Relaxed structures: Pnnm FeP2(010) on P-3m1 HfS2(0001)

6 cells of FeP2(010) on 7 of HfS2(0001), with [103] along [5-4-10]; the film is strained by +2.3% and −2.4% in the plane and +0.3% along its normal. The learned potential PET-MAD placed the film on the substrate, for up to three pairs of terminations. DFT then relaxed up to 6 Å on each side of the interface, with the rest of the substrate held and the rest of the film rigid, and the same atoms of each slab alone.

The interface (48 Fe, 28 Hf, 96 P and 56 S atoms), relaxed in r2SCAN+rVV10:
228
Lattice="-1.8149 9.4306 0 -7.2596 -6.287 0 0 0 57.6" pbc="T T F"
S -7.261 -2.104 6.562
S -3.632 -2.104 6.562
S -5.446 1.04 6.562
S -1.817 1.04 6.562
S -7.261 4.183 6.562
S -3.631 4.183 6.562
S -1.817 7.327 6.562
Hf -5.45 -3.157 7.997
Hf -7.265 -0.014 7.997
Hf -3.635 -0.014 7.997
Hf -5.45 3.13 7.997
Hf -1.82 3.13 7.997
Hf -3.635 6.273 7.997
Hf -1.82 9.417 7.997
S -7.263 -4.199 9.432
S -5.448 -1.055 9.432
S -1.818 -1.055 9.432
S -7.263 2.088 9.432
S -3.633 2.088 9.432
S -5.448 5.232 9.432
S -1.818 5.232 9.432
S -7.26 -2.096 12.443
S -3.63 -2.096 12.443
S -5.445 1.048 12.443
S -1.815 1.048 12.443
S -7.26 4.191 12.443
S -3.63 4.191 12.443
S -1.815 7.335 12.443
Hf -5.445 -3.143 13.879
Hf -7.26 0 13.879
Hf -3.63 0 13.879
Hf 0 0 13.879
Hf -5.445 3.143 13.879
Hf -1.815 3.144 13.879
Hf -3.63 6.287 13.879
S -7.26 -4.191 15.315
S -5.445 -1.048 15.315
S -1.815 -1.048 15.315
S -7.26 2.096 15.315
S -3.63 2.096 15.315
S -5.445 5.239 15.315
S -1.815 5.239 15.315
S -7.26 -2.096 18.328
S -3.63 -2.096 18.328
S -5.445 1.048 18.328
S -1.815 1.048 18.328
S -7.26 4.191 18.328
S -3.63 4.191 18.328
S -1.815 7.335 18.328
Hf -5.445 -3.143 19.764
Hf -7.26 0 19.764
Hf -3.63 0 19.764
Hf 0 0 19.764
Hf -5.445 3.143 19.764
Hf -1.815 3.144 19.764
Hf -3.63 6.287 19.764
S -7.26 -4.191 21.2
S -5.445 -1.048 21.2
S -1.815 -1.048 21.2
S -7.26 2.096 21.2
S -3.63 2.096 21.2
S -5.445 5.239 21.2
S -1.815 5.239 21.2
S -7.267 -2.099 24.099
S -3.599 -2.09 24.135
S -5.408 1.049 24.118
S -1.824 1.054 24.132
S -7.239 4.192 24.101
S -3.617 4.2 24.143
S -1.834 7.327 24.111
Hf -5.44 -3.14 25.528
Hf -7.249 0.003 25.511
Hf -9.062 3.144 25.522
Hf -3.626 -0.002 25.586
Hf -5.442 3.143 25.56
Hf -1.805 3.147 25.574
Hf -3.626 6.286 25.593
S -7.258 2.089 26.947
S -7.237 -4.189 26.958
S -5.452 -1.057 26.974
S -1.785 -1.037 27.026
S -3.631 2.097 27.03
S -5.459 5.238 27.01
S -1.777 5.254 27
P -3.505 -1.855 30.048
P -7.135 -4.996 30.094
P -5.324 0.275 30.076
P -7.12 2.349 30.114
P -1.67 3.374 30.053
P -3.503 5.486 30.06
Fe -6.867 -2.939 30.986
Fe -3.248 0.208 30.976
Fe -5.051 2.312 30.994
Fe -6.867 4.402 30.988
Fe -1.426 5.441 30.978
Fe -3.245 7.539 30.979
P -4.717 -2.903 31.588
P -6.539 -0.817 31.591
P -1.103 0.226 31.603
P -8.365 1.271 31.603
P -2.901 2.331 31.588
P -4.717 4.433 31.593
P -7.452 -3.442 32.965
P -3.826 -0.298 32.959
P -5.638 1.8 32.968
P -7.454 3.893 32.965
P -2.008 4.939 32.961
P -3.824 7.037 32.963
Fe -4.104 -2.374 33.699
Fe -5.921 -0.28 33.7
Fe -0.478 0.766 33.704
Fe -7.738 1.814 33.704
Fe -2.289 2.864 33.7
Fe -4.104 4.961 33.7
P -6.201 -2.358 34.441
P -8.018 -0.264 34.44
P -2.575 0.786 34.439
P -4.386 2.882 34.442
P -6.202 4.978 34.44
P -2.574 8.12 34.442
P -7.121 -4.986 35.776
P -3.492 -1.843 35.776
P -5.306 0.253 35.776
P -7.121 2.349 35.776
P -1.677 3.397 35.776
P -3.492 5.492 35.776
Fe -6.832 -2.904 36.519
Fe -3.202 0.24 36.519
Fe -5.017 2.335 36.519
Fe -6.832 4.431 36.519
Fe -1.387 5.479 36.519
Fe -3.202 7.574 36.519
P -4.729 -2.916 37.266
P -6.544 -0.82 37.266
P -1.099 0.228 37.266
P -8.359 1.276 37.266
P -2.914 2.324 37.266
P -4.729 4.419 37.266
P -7.452 -3.438 38.593
P -3.822 -0.294 38.593
P -5.637 1.801 38.593
P -7.452 3.897 38.593
P -2.007 4.945 38.593
P -3.822 7.04 38.593
Fe -4.109 -2.379 39.34
Fe -5.924 -0.283 39.34
Fe -0.479 0.765 39.34
Fe -7.739 1.813 39.34
Fe -2.294 2.86 39.34
Fe -4.109 4.956 39.34
P -6.212 -2.369 40.083
P -8.027 -0.273 40.083
P -2.582 0.775 40.083
P -4.397 2.87 40.083
P -6.212 4.966 40.083
P -2.582 8.11 40.083
P -7.121 -4.986 41.413
P -3.492 -1.843 41.413
P -5.306 0.253 41.413
P -7.121 2.349 41.413
P -1.677 3.397 41.413
P -3.492 5.492 41.413
Fe -6.832 -2.904 42.157
Fe -3.202 0.24 42.157
Fe -5.017 2.335 42.157
Fe -6.832 4.431 42.157
Fe -1.387 5.479 42.157
Fe -3.202 7.574 42.157
P -4.729 -2.916 42.904
P -6.544 -0.82 42.904
P -1.099 0.228 42.904
P -8.359 1.276 42.904
P -2.914 2.324 42.904
P -4.729 4.419 42.904
P -7.452 -3.438 44.231
P -3.822 -0.294 44.231
P -5.637 1.801 44.231
P -7.452 3.897 44.231
P -2.007 4.945 44.231
P -3.822 7.04 44.231
Fe -4.109 -2.379 44.978
Fe -5.924 -0.283 44.978
Fe -0.479 0.765 44.978
Fe -7.739 1.813 44.978
Fe -2.294 2.86 44.978
Fe -4.109 4.956 44.978
P -6.212 -2.369 45.721
P -8.027 -0.273 45.721
P -2.582 0.775 45.721
P -4.397 2.87 45.721
P -6.212 4.966 45.721
P -2.582 8.11 45.721
P -7.113 -4.981 47.037
P -3.483 -1.837 47.037
P -5.298 0.259 47.037
P -7.113 2.354 47.037
P -1.668 3.402 47.037
P -3.483 5.498 47.037
Fe -6.834 -2.907 47.77
Fe -3.204 0.237 47.77
Fe -5.019 2.333 47.77
Fe -6.834 4.428 47.77
Fe -1.39 5.476 47.77
Fe -3.205 7.572 47.77
P -4.735 -2.922 48.509
P -6.55 -0.827 48.509
P -1.105 0.221 48.509
P -8.365 1.269 48.509
P -2.92 2.317 48.509
P -4.735 4.412 48.509
P -7.491 -3.473 49.854
P -3.861 -0.329 49.854
P -5.676 1.766 49.854
P -7.491 3.862 49.854
P -2.046 4.91 49.854
P -3.861 7.006 49.854
Fe -4.163 -2.428 50.493
Fe -5.978 -0.333 50.493
Fe -0.533 0.715 50.493
Fe -7.793 1.763 50.493
Fe -2.348 2.811 50.493
Fe -4.163 4.907 50.493
P -6.243 -2.392 51.343
P -8.058 -0.296 51.343
P -2.613 0.751 51.343
P -4.428 2.847 51.343
P -6.243 4.943 51.343
P -2.613 8.086 51.343

The strained slab of Pnnm FeP2(010) alone (48 Fe and 96 P atoms), relaxed in r2SCAN+rVV10:
144
Lattice="-1.8149 9.4306 0 -7.2596 -6.287 0 0 0 34.56" pbc="T T F"
P -7.111 -4.98 6.584
P -3.481 -1.836 6.584
P -5.296 0.259 6.584
P -7.111 2.355 6.584
P -1.666 3.403 6.584
P -3.481 5.498 6.584
Fe -6.851 -2.924 7.518
Fe -3.221 0.219 7.519
Fe -5.036 2.315 7.518
Fe -6.851 4.41 7.518
Fe -1.407 5.458 7.519
Fe -3.221 7.554 7.518
P -4.701 -2.896 8.12
P -6.515 -0.8 8.119
P -1.071 0.248 8.119
P -8.33 1.296 8.12
P -2.886 2.343 8.12
P -4.7 4.439 8.119
P -7.433 -3.43 9.496
P -3.803 -0.286 9.496
P -5.618 1.81 9.496
P -7.433 3.905 9.496
P -1.988 4.953 9.496
P -3.803 7.049 9.496
Fe -4.085 -2.364 10.233
Fe -5.9 -0.268 10.233
Fe -0.455 0.78 10.233
Fe -7.715 1.828 10.233
Fe -2.27 2.875 10.233
Fe -4.085 4.971 10.233
P -6.181 -2.346 10.973
P -7.996 -0.25 10.973
P -2.552 0.798 10.973
P -4.367 2.894 10.973
P -6.181 4.989 10.973
P -2.552 8.133 10.973
P -7.1 -4.975 12.308
P -3.47 -1.832 12.308
P -5.285 0.264 12.308
P -7.1 2.36 12.308
P -1.656 3.407 12.308
P -3.471 5.503 12.308
Fe -6.811 -2.893 13.051
Fe -3.181 0.25 13.051
Fe -4.996 2.346 13.051
Fe -6.811 4.442 13.051
Fe -1.366 5.49 13.051
Fe -3.181 7.585 13.051
P -4.708 -2.905 13.798
P -6.523 -0.809 13.798
P -1.078 0.239 13.798
P -8.338 1.287 13.798
P -2.893 2.335 13.798
P -4.708 4.43 13.798
P -7.431 -3.427 15.125
P -3.801 -0.283 15.125
P -5.616 1.812 15.125
P -7.431 3.908 15.125
P -1.986 4.956 15.125
P -3.801 7.051 15.125
Fe -4.088 -2.368 15.872
Fe -5.903 -0.272 15.872
Fe -0.458 0.776 15.872
Fe -7.718 1.824 15.872
Fe -2.273 2.871 15.872
Fe -4.088 4.967 15.872
P -6.191 -2.358 16.615
P -8.006 -0.262 16.615
P -2.561 0.786 16.615
P -4.376 2.881 16.615
P -6.191 4.977 16.615
P -2.561 8.12 16.615
P -7.1 -4.975 17.945
P -3.47 -1.832 17.945
P -5.285 0.264 17.945
P -7.1 2.36 17.945
P -1.656 3.407 17.945
P -3.471 5.503 17.945
Fe -6.811 -2.893 18.689
Fe -3.181 0.25 18.689
Fe -4.996 2.346 18.689
Fe -6.811 4.442 18.689
Fe -1.366 5.49 18.689
Fe -3.181 7.585 18.689
P -4.708 -2.905 19.436
P -6.523 -0.809 19.436
P -1.078 0.239 19.436
P -8.338 1.287 19.436
P -2.893 2.335 19.436
P -4.708 4.43 19.436
P -7.431 -3.427 20.763
P -3.801 -0.283 20.763
P -5.616 1.812 20.763
P -7.431 3.908 20.763
P -1.986 4.956 20.763
P -3.801 7.051 20.763
Fe -4.088 -2.368 21.51
Fe -5.903 -0.272 21.51
Fe -0.458 0.776 21.51
Fe -7.718 1.824 21.51
Fe -2.273 2.871 21.51
Fe -4.088 4.967 21.51
P -6.191 -2.358 22.253
P -8.006 -0.262 22.253
P -2.561 0.786 22.253
P -4.376 2.881 22.253
P -6.191 4.977 22.253
P -2.561 8.12 22.253
P -7.091 -4.97 23.569
P -3.462 -1.826 23.569
P -5.277 0.269 23.569
P -7.092 2.365 23.569
P -1.647 3.413 23.569
P -3.462 5.509 23.569
Fe -6.813 -2.896 24.302
Fe -3.183 0.248 24.302
Fe -4.998 2.344 24.302
Fe -6.813 4.439 24.302
Fe -1.369 5.487 24.302
Fe -3.183 7.583 24.302
P -4.714 -2.912 25.041
P -6.529 -0.816 25.041
P -1.084 0.232 25.041
P -8.344 1.28 25.041
P -2.899 2.328 25.041
P -4.714 4.423 25.041
P -7.47 -3.462 26.386
P -3.84 -0.318 26.386
P -5.655 1.777 26.386
P -7.47 3.873 26.386
P -2.025 4.921 26.386
P -3.84 7.017 26.386
Fe -4.142 -2.417 27.025
Fe -5.957 -0.322 27.025
Fe -0.512 0.726 27.025
Fe -7.772 1.774 27.025
Fe -2.327 2.822 27.025
Fe -4.142 4.918 27.025
P -6.222 -2.381 27.875
P -8.037 -0.285 27.875
P -2.592 0.762 27.875
P -4.407 2.858 27.875
P -6.222 4.954 27.875
P -2.592 8.097 27.875
